Relaxed structures from a DFT study of an adlayer of CH3C on Si-terminated NbSi2(10-12)

They can include metastable forms and reference structures, such as a clean host or a free molecule. Learned potentials proposed many of the starting structures, and made any amorphous part.

A slab (C28H42Nb27Si60), relaxed in rev-vdW-DF2 with the first 45 atoms held:
157
Lattice="14.3393 0 0 -4.658 10.7008 0 0 0 25" pbc="T T F"
Si 10.837 1.617 6
Si 6.56 2.243 6.037
Si -0.275 5.184 6
Si 9.787 5.81 6.037
Si 2.952 8.751 6
Si -1.325 9.377 6.037
Si 13.782 0.504 6.487
Si 2.67 4.071 6.487
Si 5.897 7.638 6.487
Nb 8.364 0.541 6.881
Si 4.105 1.081 6.863
Nb 11.592 4.108 6.881
Si 7.332 4.648 6.863
Nb 0.479 7.674 6.881
Si 10.559 8.215 6.863
Nb 0.284 2.986 7.313
Nb 3.511 6.553 7.313
Nb 6.738 10.12 7.313
Nb 1.702 0.082 7.744
Nb 4.929 3.648 7.744
Nb 8.156 7.215 7.744
Si 9.119 3.031 7.763
Si -1.993 6.598 7.763
Si 1.234 10.165 7.763
Si 12.238 1.901 8.138
Si 1.126 5.468 8.138
Si 4.353 9.035 8.138
Si 6.803 2.023 8.588
Si 2.526 2.649 8.626
Si 10.03 5.59 8.588
Si 5.753 6.216 8.626
Si -1.082 9.157 8.588
Si 8.981 9.783 8.626
Si 9.748 0.911 9.076
Si -1.364 4.478 9.076
Si 1.863 8.045 9.076
Nb 4.331 0.947 9.47
Si 0.071 1.487 9.451
Nb 7.558 4.514 9.47
Si 3.298 5.054 9.451
Nb 10.785 8.081 9.47
Si 6.525 8.621 9.451
Nb 10.589 3.393 9.901
Nb -0.523 6.96 9.901
Nb 2.704 10.526 9.901
Si 5.093 3.407 10.35
Si 8.316 7.011 10.299
Si -2.822 10.588 10.321
Nb 11.969 0.458 10.381
Nb 0.905 4.068 10.382
Nb 4.151 7.633 10.403
Si 8.207 2.305 10.712
Si 11.453 5.888 10.672
Si 0.311 9.415 10.692
Si 6.01 5.904 11.064
Si 2.794 2.39 11.198
Si 12.834 2.963 11.169
Si 4.869 10.19 11.21
Si 1.82 6.569 11.274
Si 9.204 9.582 11.307
Si 5.754 1.295 11.577
Si 9.008 4.918 11.607
Si -2.179 8.48 11.631
Nb 6.718 8.511 11.971
Si 2.416 9.116 11.989
Nb 0.373 1.318 12.102
Si 10.303 1.96 12.132
Si -0.691 5.463 12.09
Nb 3.64 4.801 12.172
Nb 3.354 0.215 12.464
Nb 6.653 3.757 12.457
Nb 9.673 7.318 12.54
Nb 7.884 0.928 12.928
Nb 11.289 4.524 12.902
Nb 0.119 8.016 12.935
Si 1.007 3.895 13.009
Si 4.878 6.932 13.064
Si 11.677 0.274 13.154
Si 7.331 6.387 13.238
Si -3.591 9.718 13.337
Si 4.685 2.138 13.572
Si -1.205 2.824 13.575
C 1.735 0.712 13.744
Si 2.225 6.659 13.731
Si -2.39 7.325 13.667
C 4.874 3.903 13.808
Si 8.938 4.174 13.939
C -1.242 5.941 13.861
Si 4.226 9.397 13.883
C 6.103 9.559 14.007
C 13.046 1.075 14.088
C 7.796 2.738 14.172
C 2.031 4.883 14.192
Si 1.252 10.132 14.192
C 3.766 7.596 14.455
C 10.694 8.326 14.542
C 10.704 3.7 14.606
C 8.421 5.827 14.578
C 4.714 0.735 14.705
C 0.556 8.418 14.844
C 3.01 10.468 14.867
C 1.699 1.377 15.085
H 7.866 8.923 15.13
H 0.833 2.032 15.209
H 2.581 2.016 15.17
C 5.097 4.489 15.183
H 6.026 5.077 15.236
C 6.772 8.928 15.227
H -0.767 4.403 15.336
C -0.89 5.502 15.268
H 6.472 7.872 15.33
H 4.287 5.181 15.39
C 13.245 0.705 15.56
H 0.034 5.95 15.634
H 10.464 1.855 15.667
C 7.448 2.735 15.653
C 2.165 4.462 15.659
H 9.257 10.549 15.709
H 6.512 2.192 15.846
H 2.915 3.683 15.832
H 1.712 0.685 15.94
C 10.756 2.908 15.854
H 12.278 0.436 16.006
H 5.118 3.76 16.007
H 1.213 4.062 16.038
H -1.708 5.753 15.966
C 8.452 6.143 16.047
C 3.977 7.515 15.981
H 7.332 3.744 16.073
C 10.628 8.4 16.055
C 4.311 0.679 16.174
H 13.636 1.529 16.174
H 8.235 2.253 16.243
H 6.51 9.428 16.181
H 11.782 2.902 16.264
H 2.432 5.305 16.315
H 4.468 6.591 16.309
H 8.388 7.212 16.272
C 0.505 8.251 16.336
H 4.602 8.332 16.358
H -2.943 9.098 16.436
H -1.073 10.579 16.387
C 3.243 10.599 16.363
H 9.368 5.75 16.522
H 10.827 7.422 16.522
H 3.021 7.585 16.516
H 9.661 8.745 16.451
H 8.928 0.247 16.581
H 3.89 1.617 16.565
H 10.084 3.298 16.638
H 7.599 5.669 16.571
H 0.911 7.279 16.66
H -0.55 8.263 16.666
H 5.194 0.462 16.799
H 7.218 0.6 16.859
H 1.035 9.027 16.908
H 3.121 9.641 16.889

A slab (C28H42Nb27Si60), relaxed in rev-vdW-DF2 with the first 45 atoms held:
157
Lattice="14.3393 0 0 -4.658 10.7008 0 0 0 25" pbc="T T F"
Si 10.837 1.617 6
Si 6.56 2.243 6.037
Si -0.275 5.184 6
Si 9.787 5.81 6.037
Si 2.952 8.751 6
Si -1.325 9.377 6.037
Si 13.782 0.504 6.487
Si 2.67 4.071 6.487
Si 5.897 7.638 6.487
Nb 8.364 0.541 6.881
Si 4.105 1.081 6.863
Nb 11.592 4.108 6.881
Si 7.332 4.648 6.863
Nb 0.479 7.674 6.881
Si 10.559 8.215 6.863
Nb 0.284 2.986 7.313
Nb 3.511 6.553 7.313
Nb 6.738 10.12 7.313
Nb 1.702 0.082 7.744
Nb 4.929 3.648 7.744
Nb 8.156 7.215 7.744
Si 9.119 3.031 7.763
Si -1.993 6.598 7.763
Si 1.234 10.165 7.763
Si 12.238 1.901 8.138
Si 1.126 5.468 8.138
Si 4.353 9.035 8.138
Si 6.803 2.023 8.588
Si 2.526 2.649 8.626
Si 10.03 5.59 8.588
Si 5.753 6.216 8.626
Si -1.082 9.157 8.588
Si 8.981 9.783 8.626
Si 9.748 0.911 9.076
Si -1.364 4.478 9.076
Si 1.863 8.045 9.076
Nb 4.331 0.947 9.47
Si 0.071 1.487 9.451
Nb 7.558 4.514 9.47
Si 3.298 5.054 9.451
Nb 10.785 8.081 9.47
Si 6.525 8.621 9.451
Nb 10.589 3.393 9.901
Nb -0.523 6.96 9.901
Nb 2.704 10.526 9.901
Si 5.074 3.43 10.313
Si 8.284 7.016 10.303
Si -2.831 10.601 10.306
Nb 11.979 0.479 10.354
Nb 0.893 4.07 10.443
Nb 4.117 7.621 10.38
Si 0.323 9.439 10.648
Si 8.242 2.261 10.657
Si 11.472 5.85 10.703
Si 4.95 10.097 11.107
Si 6.035 5.98 11.158
Si 1.797 6.584 11.218
Si 2.757 2.424 11.288
Si 12.802 3.012 11.308
Si 9.138 9.573 11.288
Si 5.756 1.319 11.604
Si 8.997 4.888 11.566
Si -2.155 8.5 11.609
Si 10.367 2.059 12.05
Si 2.413 9.159 11.987
Nb 0.289 1.297 12.126
Si -0.702 5.455 12.12
Nb 6.737 8.39 12.057
Nb 3.658 4.906 12.178
Nb 9.847 7.323 12.289
Nb 3.375 0.195 12.443
Nb 6.62 3.747 12.359
Nb 0.102 8.169 12.923
Nb 7.98 0.877 12.967
Si 11.374 0.212 13.086
Si 1.219 4.057 13.107
Nb 11.232 4.532 13.074
Si 4.312 2.537 13.289
Si -3.649 9.746 13.273
Si 4.39 9.111 13.427
Si 7.933 6.02 13.488
Si 8.901 3.294 13.592
Si 4.908 6.594 13.637
Si 2.198 6.908 13.672
Si -2.428 7.285 13.662
Si 12.949 2.527 13.75
C 5.136 4.149 13.806
C 12.928 0.665 13.914
C -1.054 6.104 13.865
C 0.448 2.7 13.993
Si 0.883 10.563 13.993
C 2.226 5.168 14.137
C 6.574 7.016 14.178
C 5.21 10.553 14.203
C 4.035 1.061 14.373
C 3.666 7.744 14.508
C 8.87 4.828 14.619
C -3.534 8.423 14.553
C 7.006 0.795 14.744
C 11.828 3.613 14.78
C 0.372 8.848 14.788
H 8.308 9.652 15.222
C 13.254 0.008 15.253
H 6.605 3.649 15.323
C 5.618 4.126 15.262
H -0.344 4.668 15.339
C -0.565 5.736 15.253
H 14.317 0.037 15.512
C 0.722 2.37 15.461
C 2.721 4.832 15.524
H 0.351 6.279 15.505
C 6.801 7.665 15.533
H 1.396 1.516 15.551
H 3.004 3.778 15.631
H 6.351 8.663 15.611
C 9.975 0.231 15.666
H 5.727 5.138 15.681
H 7.876 7.773 15.738
C 3.619 0.974 15.833
H 10.045 1.325 15.781
H 3.607 5.423 15.795
H 4.953 3.564 15.934
H 2.847 0.202 15.992
H -0.185 2.095 16.014
H 1.155 3.209 16.014
H -1.32 5.985 16.017
C 3.481 8.074 15.995
C 10.587 8.354 16.049
H 12.718 0.472 16.1
C 8.88 4.939 16.12
H 2.871 8.982 16.109
C 6.992 1.204 16.182
H 3.223 1.923 16.22
H 6.204 10.504 16.157
H 4.445 10.6 16.238
C 11.801 3.524 16.268
H 1.954 5.054 16.289
C 0.22 8.769 16.276
H 7.846 1.86 16.413
H 6.381 7.059 16.358
H 9.534 8.419 16.361
H 4.453 0.709 16.498
H 6.08 1.75 16.466
H 7.885 5.237 16.491
H 9.575 5.724 16.46
H 2.966 7.271 16.545
H 10.989 7.419 16.475
H 4.436 8.254 16.505
H -0.849 8.84 16.543
H 11.17 2.677 16.601
H 9.156 4.005 16.631
H -3.231 9.184 16.561
H 12.794 3.354 16.717
H 11.386 4.432 16.732
H 0.568 7.796 16.658
H 0.755 9.544 16.848
H 7.057 0.337 16.868

A slab (C30H45Nb27Si60), relaxed in rev-vdW-DF2 with the first 45 atoms held:
162
Lattice="14.3393 0 0 -4.658 10.7008 0 0 0 25" pbc="T T F"
Si 10.837 1.617 6
Si 6.56 2.243 6.037
Si -0.275 5.184 6
Si 9.787 5.81 6.037
Si 2.952 8.751 6
Si -1.325 9.377 6.037
Si 13.782 0.504 6.487
Si 2.67 4.071 6.487
Si 5.897 7.638 6.487
Nb 8.364 0.541 6.881
Si 4.105 1.081 6.863
Nb 11.592 4.108 6.881
Si 7.332 4.648 6.863
Nb 0.479 7.674 6.881
Si 10.559 8.215 6.863
Nb 0.284 2.986 7.313
Nb 3.511 6.553 7.313
Nb 6.738 10.12 7.313
Nb 1.702 0.082 7.744
Nb 4.929 3.648 7.744
Nb 8.156 7.215 7.744
Si 9.119 3.031 7.763
Si -1.993 6.598 7.763
Si 1.234 10.165 7.763
Si 12.238 1.901 8.138
Si 1.126 5.468 8.138
Si 4.353 9.035 8.138
Si 6.803 2.023 8.588
Si 2.526 2.649 8.626
Si 10.03 5.59 8.588
Si 5.753 6.216 8.626
Si -1.082 9.157 8.588
Si 8.981 9.783 8.626
Si 9.748 0.911 9.076
Si -1.364 4.478 9.076
Si 1.863 8.045 9.076
Nb 4.331 0.947 9.47
Si 0.071 1.487 9.451
Nb 7.558 4.514 9.47
Si 3.298 5.054 9.451
Nb 10.785 8.081 9.47
Si 6.525 8.621 9.451
Nb 10.589 3.393 9.901
Nb -0.523 6.96 9.901
Nb 2.704 10.526 9.901
Si 5.067 3.428 10.332
Si 8.315 7.024 10.304
Si -2.828 10.582 10.293
Nb 12.021 0.507 10.435
Nb 4.142 7.617 10.441
Nb 0.865 4.065 10.453
Si 8.143 2.287 10.696
Si 11.452 5.893 10.71
Si 0.332 9.442 10.665
Si 4.96 10.035 11.058
Si 12.787 3.106 11.246
Si 6.054 5.968 11.163
Si 9.23 9.518 11.196
Si 2.749 2.43 11.281
Si 1.789 6.566 11.26
Si 9.007 4.897 11.467
Si 5.736 1.294 11.648
Si -2.18 8.458 11.6
Nb 0.185 1.28 11.997
Si 2.467 9.135 12.027
Si 10.112 2.307 12.097
Si -0.743 5.465 12.138
Nb 6.836 8.402 12.052
Nb 3.618 4.866 12.182
Nb 3.354 0.202 12.361
Nb 6.591 3.736 12.425
Nb 9.8 7.258 12.495
Nb 0.044 8.103 12.896
Si 10.527 0.136 13.018
Nb 11.19 4.573 12.995
Nb 7.917 1.046 13.101
Si 1.007 3.834 13.119
C 12.361 0.603 13.188
Si -3.544 9.82 13.181
Si 7.552 6.093 13.325
Si 4.667 7.059 13.325
Si 4.335 2.464 13.376
Si 12.63 2.423 13.615
Si 8.887 3.957 13.741
Si 2.031 6.653 13.744
C 5.004 4.18 13.811
Si -2.277 7.492 13.786
H 8.24 9.223 13.809
C -1.289 5.948 13.897
C 0.117 2.477 13.978
C 6.358 7.25 14.066
C 2.066 4.895 14.167
C 9.289 5.782 14.223
C 8.083 10.246 14.238
Si 0.515 10.342 14.183
Si 3.367 9.459 14.286
C 3.874 1.01 14.442
C 7.787 2.728 14.41
C -3.594 8.517 14.5
C 4.885 10.502 14.503
C 3.388 7.645 14.642
C 11.586 3.484 14.727
H 9.036 10.481 14.721
C -0.119 8.626 14.837
H 7.335 10.129 15.031
C 2.145 10.647 14.966
C 5.122 4.628 15.247
H 1.047 1.06 15.346
H -0.538 4.463 15.297
C -0.761 5.535 15.257
C 0.329 1.888 15.379
H 4.46 5.469 15.435
H 6.138 4.976 15.454
H 0.146 6.086 15.529
C 6.502 7.755 15.483
C 2.264 4.48 15.618
H 10.938 0.96 15.7
H 2.824 3.547 15.717
C 9.5 5.934 15.728
H 7.524 8.109 15.679
H 5.831 8.594 15.688
C 10.001 0.4 15.825
H -0.605 1.473 15.794
C 3.409 1.056 15.893
C 7.394 2.872 15.86
C 10.367 8.803 15.945
H 6.375 2.518 16.046
H 4.883 3.854 15.989
H -1.508 5.739 16.04
H 10.547 6.176 15.963
H 2.711 1.87 16.102
H 0.68 2.608 16.129
H 1.29 4.335 16.103
H 9.281 8.812 16.122
H 2.892 0.126 16.173
H 9.284 1.113 16.248
C 11.464 3.389 16.211
H 7.462 3.9 16.245
H 2.778 5.227 16.227
H 8.878 6.723 16.165
H 6.294 6.963 16.224
C 3.455 7.564 16.195
H -3.607 9.799 16.248
H 9.262 5.008 16.275
C -0.417 8.46 16.297
C 6.775 0.026 16.503
H 8.059 2.273 16.503
H 10.484 2.954 16.475
H -1.379 7.944 16.457
H 4.246 1.185 16.601
H 4.058 6.739 16.593
H 2.441 7.468 16.612
H 3.88 8.482 16.633
H 5.525 10.337 16.603
H 12.228 2.75 16.686
H 11.496 4.372 16.707
H 10.794 8.087 16.66
H 0.345 7.823 16.78
H 7.766 0.187 16.945
H 6.121 0.808 16.907
H -0.46 9.398 16.87
H 1.758 9.774 16.925

A slab (C30H45Nb27Si60), relaxed in rev-vdW-DF2 with the first 45 atoms held:
162
Lattice="14.3393 0 0 -4.658 10.7008 0 0 0 25" pbc="T T F"
Si 10.837 1.617 6
Si 6.56 2.243 6.037
Si -0.275 5.184 6
Si 9.787 5.81 6.037
Si 2.952 8.751 6
Si -1.325 9.377 6.037
Si 13.782 0.504 6.487
Si 2.67 4.071 6.487
Si 5.897 7.638 6.487
Nb 8.364 0.541 6.881
Si 4.105 1.081 6.863
Nb 11.592 4.108 6.881
Si 7.332 4.648 6.863
Nb 0.479 7.674 6.881
Si 10.559 8.215 6.863
Nb 0.284 2.986 7.313
Nb 3.511 6.553 7.313
Nb 6.738 10.12 7.313
Nb 1.702 0.082 7.744
Nb 4.929 3.648 7.744
Nb 8.156 7.215 7.744
Si 9.119 3.031 7.763
Si -1.993 6.598 7.763
Si 1.234 10.165 7.763
Si 12.238 1.901 8.138
Si 1.126 5.468 8.138
Si 4.353 9.035 8.138
Si 6.803 2.023 8.588
Si 2.526 2.649 8.626
Si 10.03 5.59 8.588
Si 5.753 6.216 8.626
Si -1.082 9.157 8.588
Si 8.981 9.783 8.626
Si 9.748 0.911 9.076
Si -1.364 4.478 9.076
Si 1.863 8.045 9.076
Nb 4.331 0.947 9.47
Si 0.071 1.487 9.451
Nb 7.558 4.514 9.47
Si 3.298 5.054 9.451
Nb 10.785 8.081 9.47
Si 6.525 8.621 9.451
Nb 10.589 3.393 9.901
Nb -0.523 6.96 9.901
Nb 2.704 10.526 9.901
Si 5.066 3.428 10.332
Si 8.315 7.024 10.304
Si -2.828 10.582 10.293
Nb 12.021 0.507 10.436
Nb 4.141 7.618 10.442
Nb 0.865 4.066 10.453
Si 8.142 2.286 10.696
Si 11.451 5.893 10.711
Si 0.331 9.442 10.666
Si 4.96 10.036 11.059
Si 12.787 3.106 11.246
Si 6.053 5.968 11.163
Si 9.23 9.517 11.196
Si 2.749 2.43 11.28
Si 1.789 6.566 11.261
Si 9.006 4.897 11.468
Si 5.736 1.294 11.647
Si -2.181 8.457 11.601
Nb 0.186 1.28 11.996
Si 2.465 9.136 12.028
Si 10.111 2.304 12.096
Si -0.745 5.465 12.138
Nb 6.836 8.402 12.052
Nb 3.617 4.865 12.182
Nb 3.354 0.202 12.362
Nb 6.59 3.736 12.425
Nb 9.8 7.258 12.497
Nb 0.042 8.103 12.895
Si 10.524 0.133 13.021
Nb 11.188 4.571 12.994
Nb 7.917 1.046 13.101
Si 1.006 3.834 13.119
C 12.358 0.602 13.189
Si -3.545 9.821 13.181
Si 7.551 6.093 13.325
Si 4.665 7.061 13.323
Si 4.334 2.462 13.376
Si 12.629 2.422 13.614
Si 8.886 3.957 13.741
Si 2.03 6.652 13.744
C 5.003 4.177 13.811
Si -2.274 7.495 13.79
H 8.239 9.222 13.811
C -1.294 5.946 13.897
C 0.116 2.476 13.977
C 6.357 7.25 14.065
C 2.065 4.894 14.167
C 9.288 5.783 14.224
C 8.082 10.246 14.239
Si 0.507 10.334 14.189
Si 3.362 9.46 14.287
C 3.869 1.008 14.441
C 7.786 2.728 14.41
C -3.597 8.516 14.5
C 4.881 10.501 14.506
C 3.386 7.645 14.641
C 11.583 3.481 14.726
H 9.035 10.481 14.721
C -0.132 8.623 14.84
H 7.335 10.128 15.033
C 2.139 10.645 14.966
C 5.12 4.628 15.247
H 1.044 1.06 15.347
H -0.535 4.458 15.29
C -0.764 5.529 15.256
C 0.327 1.888 15.379
H 4.459 5.469 15.433
H 6.137 4.975 15.453
H 0.14 6.083 15.53
C 6.501 7.754 15.482
C 2.263 4.481 15.618
H 10.934 0.953 15.709
H 2.824 3.548 15.719
C 9.499 5.933 15.729
H 7.523 8.107 15.679
H 5.83 8.595 15.688
C 9.995 0.395 15.829
H -0.608 1.475 15.795
C 3.406 1.058 15.892
C 7.391 2.869 15.859
C 10.364 8.802 15.944
H 6.371 2.517 16.043
H 4.881 3.855 15.991
H -1.512 5.725 16.039
H 10.546 6.174 15.964
H 2.709 1.873 16.101
H 0.679 2.608 16.129
H 1.289 4.335 16.103
H 9.278 8.811 16.121
H 2.887 0.129 16.174
C 11.456 3.383 16.209
H 7.46 3.897 16.247
H 2.776 5.228 16.227
H 8.878 6.723 16.166
H 6.291 6.963 16.223
C 3.454 7.565 16.194
H -3.61 9.798 16.248
H 9.28 1.111 16.253
H 9.259 5.008 16.275
C -0.431 8.449 16.3
C 6.767 0.022 16.503
H 8.053 2.268 16.502
H 10.474 2.952 16.47
H -1.377 7.904 16.46
H 4.243 1.185 16.6
H 4.052 6.736 16.593
H 2.44 7.476 16.613
H 3.887 8.48 16.632
H 5.515 10.331 16.607
H 12.217 2.741 16.685
H 11.49 4.365 16.707
H 10.791 8.087 16.66
H 0.349 7.836 16.785
H 7.759 0.174 16.947
H 6.119 0.809 16.908
H -0.503 9.386 16.871
H 1.742 9.773 16.923

A slab (C30H45Nb27Si60), relaxed in rev-vdW-DF2 with the first 45 atoms held:
162
Lattice="14.3393 0 0 -4.658 10.7008 0 0 0 25" pbc="T T F"
Si 10.837 1.617 6
Si 6.56 2.243 6.037
Si -0.275 5.184 6
Si 9.787 5.81 6.037
Si 2.952 8.751 6
Si -1.325 9.377 6.037
Si 13.782 0.504 6.487
Si 2.67 4.071 6.487
Si 5.897 7.638 6.487
Nb 8.364 0.541 6.881
Si 4.105 1.081 6.863
Nb 11.592 4.108 6.881
Si 7.332 4.648 6.863
Nb 0.479 7.674 6.881
Si 10.559 8.215 6.863
Nb 0.284 2.986 7.313
Nb 3.511 6.553 7.313
Nb 6.738 10.12 7.313
Nb 1.702 0.082 7.744
Nb 4.929 3.648 7.744
Nb 8.156 7.215 7.744
Si 9.119 3.031 7.763
Si -1.993 6.598 7.763
Si 1.234 10.165 7.763
Si 12.238 1.901 8.138
Si 1.126 5.468 8.138
Si 4.353 9.035 8.138
Si 6.803 2.023 8.588
Si 2.526 2.649 8.626
Si 10.03 5.59 8.588
Si 5.753 6.216 8.626
Si -1.082 9.157 8.588
Si 8.981 9.783 8.626
Si 9.748 0.911 9.076
Si -1.364 4.478 9.076
Si 1.863 8.045 9.076
Nb 4.331 0.947 9.47
Si 0.071 1.487 9.451
Nb 7.558 4.514 9.47
Si 3.298 5.054 9.451
Nb 10.785 8.081 9.47
Si 6.525 8.621 9.451
Nb 10.589 3.393 9.901
Nb -0.523 6.96 9.901
Nb 2.704 10.526 9.901
Nb 11.978 0.479 10.345
Si 5.089 3.391 10.341
Si 8.332 6.989 10.311
Nb 4.12 7.617 10.426
Si -2.823 10.581 10.362
Nb 0.892 4.045 10.472
Si 8.204 2.314 10.7
Si 11.451 5.888 10.69
Si 0.319 9.433 10.711
Si 6.027 5.931 11.03
Si 4.903 10.142 11.138
Si 9.168 9.567 11.172
Si 2.76 2.362 11.343
Si 12.786 3.036 11.32
Si 1.787 6.587 11.283
Si -2.146 8.385 11.524
Si 5.77 1.252 11.643
Si 8.991 4.863 11.653
Si 10.344 1.973 11.957
Nb 6.752 8.41 12.001
Si 2.468 9.114 11.995
Nb 0.254 1.324 12.109
Si -0.745 5.439 12.054
Nb 3.739 4.844 12.173
Nb 6.608 3.709 12.464
Nb 9.681 7.349 12.511
Nb 3.381 0.081 12.601
Nb 11.209 4.669 12.924
Si 11.441 0.103 13.017
Nb 8.011 0.945 12.95
Nb 0.089 8.169 13.04
Si 1.089 3.967 13.127
Si 7.215 6.066 13.132
Si -3.549 9.786 13.109
Si 4.838 7.005 13.239
Si 4.365 2.457 13.299
C -1.006 6.176 13.742
Si 2.201 6.718 13.749
C 12.992 0.629 13.778
Si 12.698 2.507 13.804
C 5.566 5.327 13.818
Si -2.408 7.417 13.799
C 8.015 7.545 13.849
Si 9.707 2.938 13.954
C 2.317 4.939 14.103
Si 3.707 9.406 14.075
C 5.359 10.254 14.106
C 0.139 2.85 14.168
C 7.904 2.907 14.217
Si 0.86 10.446 14.221
C 10.558 6.339 14.313
C -2.147 9.212 14.3
C 4.264 1.123 14.569
C 3.652 7.633 14.593
H 9.087 9.599 14.781
C 11.268 3.125 14.894
C 0.615 8.647 14.932
C 2.596 10.677 14.905
C 8.968 10.678 14.99
C -0.745 5.668 15.149
H 0.284 0.374 15.187
H -1.071 4.636 15.277
C 5.593 5.041 15.307
C 7.549 7.746 15.284
H 6.482 8.011 15.309
H 0.318 5.723 15.418
H 2.734 3.369 15.547
H 5.28 4.014 15.538
C 2.614 4.454 15.51
C 5.703 10.498 15.593
C 0.345 2.589 15.666
C 7.74 3.047 15.732
H 6.61 5.154 15.69
C 10.131 6.183 15.745
H 10.333 0.872 15.835
H 9.278 5.49 15.848
H 8.087 8.539 15.818
C -2.328 9.524 15.779
H 6.713 10.149 15.826
H 13.068 0.062 15.942
H 1.246 2.005 15.897
H 3.525 4.871 15.92
H 4.995 5.729 15.901
H -1.29 6.271 15.896
H 7.663 6.845 15.905
H -2.696 10.543 15.941
C 3.988 1.355 16.058
H -0.499 2.047 16.114
H 6.739 2.789 16.098
H 7.955 4.072 16.071
C 3.843 7.576 16.131
H 0.41 3.524 16.234
H 1.816 4.728 16.217
H 9.839 7.136 16.214
H -3.063 8.836 16.235
H 2.94 1.582 16.297
H 8.459 2.422 16.282
H 5.038 9.976 16.294
C 7.292 0.245 16.405
H 4.583 2.203 16.44
C 11.39 3.259 16.404
H 10.944 5.767 16.362
H 4.901 7.671 16.417
C 0.686 8.244 16.363
H -1.406 9.436 16.36
H 1.33 7.365 16.529
H 3.453 6.66 16.589
H 3.314 8.403 16.618
H 4.256 0.487 16.678
H 8.244 0.671 16.738
H 6.5 0.926 16.74
H 12.18 3.95 16.737
H -0.321 7.921 16.681
H 11.623 2.28 16.867
H 10.452 3.603 16.865
H 2.513 10.024 16.994
H 0.991 9.032 17.067

A slab (C32H48Nb27Si60), relaxed in rev-vdW-DF2 with the first 45 atoms held:
167
Lattice="14.3393 0 0 -4.658 10.7008 0 0 0 25" pbc="T T F"
Si 10.837 1.617 6
Si 6.56 2.243 6.037
Si -0.275 5.184 6
Si 9.787 5.81 6.037
Si 2.952 8.751 6
Si -1.325 9.377 6.037
Si 13.782 0.504 6.487
Si 2.67 4.071 6.487
Si 5.897 7.638 6.487
Nb 8.364 0.541 6.881
Si 4.105 1.081 6.863
Nb 11.592 4.108 6.881
Si 7.332 4.648 6.863
Nb 0.479 7.674 6.881
Si 10.559 8.215 6.863
Nb 0.284 2.986 7.313
Nb 3.511 6.553 7.313
Nb 6.738 10.12 7.313
Nb 1.702 0.082 7.744
Nb 4.929 3.648 7.744
Nb 8.156 7.215 7.744
Si 9.119 3.031 7.763
Si -1.993 6.598 7.763
Si 1.234 10.165 7.763
Si 12.238 1.901 8.138
Si 1.126 5.468 8.138
Si 4.353 9.035 8.138
Si 6.803 2.023 8.588
Si 2.526 2.649 8.626
Si 10.03 5.59 8.588
Si 5.753 6.216 8.626
Si -1.082 9.157 8.588
Si 8.981 9.783 8.626
Si 9.748 0.911 9.076
Si -1.364 4.478 9.076
Si 1.863 8.045 9.076
Nb 4.331 0.947 9.47
Si 0.071 1.487 9.451
Nb 7.558 4.514 9.47
Si 3.298 5.054 9.451
Nb 10.785 8.081 9.47
Si 6.525 8.621 9.451
Nb 10.589 3.393 9.901
Nb -0.523 6.96 9.901
Nb 2.704 10.526 9.901
Si 5.068 3.398 10.3
Si 8.314 7.02 10.293
Nb 11.977 0.465 10.415
Nb 4.131 7.622 10.418
Si -2.834 10.602 10.363
Nb 0.883 4.068 10.47
Si 8.215 2.304 10.713
Si 11.443 5.874 10.692
Si 0.356 9.45 10.668
Si 6.053 5.953 11.02
Si 1.795 6.571 11.224
Si 9.251 9.54 11.197
Si 4.926 10.113 11.169
Si 2.737 2.438 11.28
Si 12.816 2.991 11.327
Si 9.016 4.877 11.5
Si -2.076 8.491 11.477
Si 5.726 1.239 11.689
Nb 6.809 8.382 11.948
Si 2.5 9.155 12.023
Si 10.344 1.985 12.064
Si -0.737 5.472 12.111
Nb 3.767 4.924 12.185
Nb 0.338 1.197 12.362
Nb 6.535 3.747 12.362
Nb 3.264 0.207 12.492
Nb 9.606 7.255 12.607
Nb 0.13 8.144 12.888
Nb 7.978 0.997 12.997
Nb 11.203 4.61 13.021
Si 1.202 4.098 13.143
Si 4.314 2.542 13.249
Si 7.356 6.029 13.243
Si 6.755 10.69 13.172
Si 4.954 7.102 13.258
Si -2.362 7.584 13.576
Si 8.861 3.95 13.676
Si 2.298 6.873 13.716
Si 9.564 9.638 13.658
C 1.55 0.21 13.795
Si 12.828 2.619 13.782
C 5.608 5.355 13.79
C -1.226 6.152 13.807
C 7.906 8.72 13.825
C 12.836 0.763 14.072
C 0.298 2.873 14.103
Si 0.887 10.679 14.111
C 7.698 2.721 14.236
C 2.283 5.13 14.199
Si 3.748 9.531 14.205
C 5.2 10.648 14.244
C 8.922 5.739 14.326
C 10.645 8.332 14.524
C 3.783 7.739 14.607
C 4.467 1.402 14.651
C 0.172 8.902 14.715
C 11.654 3.693 14.787
C 2.478 10.56 15.034
C 1.934 0.142 15.239
C 5.373 5.022 15.245
C -0.728 5.846 15.204
H 6.923 7.308 15.219
C 7.271 8.354 15.161
H -0.543 4.779 15.326
H 6.358 8.955 15.296
H 10.744 1.568 15.382
H 5.26 3.945 15.401
H 0.197 6.382 15.437
H -1.892 10.15 15.398
C 10.023 0.759 15.523
C 12.925 0.442 15.598
H 2.256 1.119 15.551
C 0.601 2.671 15.581
H 4.465 5.485 15.599
C 7.375 2.788 15.707
C 2.41 4.96 15.718
H 9.091 1.226 15.82
H 1.652 2.821 15.812
C 8.951 5.793 15.849
H 0.346 1.682 15.94
H 6.552 2.126 15.948
H 6.184 5.383 15.899
H -3.514 10.549 15.939
H 7.461 10.48 15.897
H 9.185 10.633 15.92
H 3.024 4.117 16.046
H -1.472 6.135 15.962
C 10.665 8.148 16.033
H 7.907 8.518 16.042
C 4.166 1.69 16.113
H 7.114 3.781 16.07
C 4.051 7.797 16.142
H 12.828 1.326 16.238
H 0.044 3.371 16.227
H 1.423 4.857 16.179
H 9.94 5.536 16.236
H 2.84 5.85 16.187
C -0.018 8.801 16.193
H 3.311 2.358 16.273
H 8.227 2.478 16.335
C 11.515 3.675 16.278
H 8.262 5.064 16.295
H 8.686 6.762 16.27
H 10.942 7.126 16.317
H 10.359 0.157 16.39
H -0.931 8.234 16.423
H 4.53 8.752 16.424
H 4.717 7.014 16.52
H 9.725 8.392 16.547
H -2.909 8.796 16.484
H 5.009 2.209 16.595
H 10.5 3.357 16.571
H 0.82 8.228 16.63
C 2.448 10.64 16.561
H 3.971 0.795 16.721
H 11.654 4.681 16.709
H 3.115 7.753 16.718
H -0.066 9.751 16.742
H 12.218 3.011 16.806
H 8.035 0.322 17.006
H 6.288 0.545 16.971
H 2.317 9.635 16.989
